Computed properties of MoPd4Au3 (I4/mmm)

This crystal was modelled from VPd4Au3 (I4/mmm; itself a constructed crystal) by replacing V by Mo.

Method
Structure relaxed by r2SCAN in the program VASP. Relaxed separately: PBEsol (VASP) and the machine-learned potential PET-OMat-S.

Computing times, on virtual CPUs of a shared Intel Xeon server
Method | k-points | One run
r2SCAN (VASP) | 6×6×6 | not given
r2SCAN (GPAW) | 6×6×6 | 17 min on 8 CPUs
PBEsol (VASP) | 6×6×6 | not given
PET-OMat-S | n/a | under 1 s on 1 CPU
One run is the wall time to compute the 16-atom cell from scratch, at fixed geometry with those k-points, plus any analysis of its bands, orbitals and charges, which differs between methods.

The density of states is a broadened average over interpolated bands, and can be 20% or more from the value at the Fermi level itself.

Structure
The crystal is tetragonal (I4/mmm). Its 16-atom cell in POSCAR format:
MoPd4Au3
1.0
5.6501 0 0
0 5.6499 0
0 -2.8249 7.9814
Mo Pd Au
2 8 6
Direct
0 0 0
0.5 0.5 0
0.25 0.3684 0.2369
0.75 0.6316 0.7631
0.75 0.3684 0.2369
0.25 0.6316 0.7631
0.75 0.8684 0.2369
0.25 0.1316 0.7631
0.25 0.8684 0.2369
0.75 0.1316 0.7631
0.5 0 0
0.5 0.7532 0.5065
0.5 0.2468 0.4935
0 0.5 0
0 0.2532 0.5065
0 0.7468 0.4935

Properties
Method | Volume per atom (Å³) | Bulk modulus (GPa) | Density of states within 0.4 eV of E_F (states/eV per atom)
r2SCAN | 15.92 | n/a | 0.78
PBEsol | 15.46 | n/a | 0.81
PET-OMat-S | 16.21 | 162 | n/a

It has no band gap in r2SCAN, and the states at the Fermi level are mainly Mo d and Pd d.

Stability
At 0 K, PET-OMat-S finds no imaginary vibration in a supercell of 64 atoms.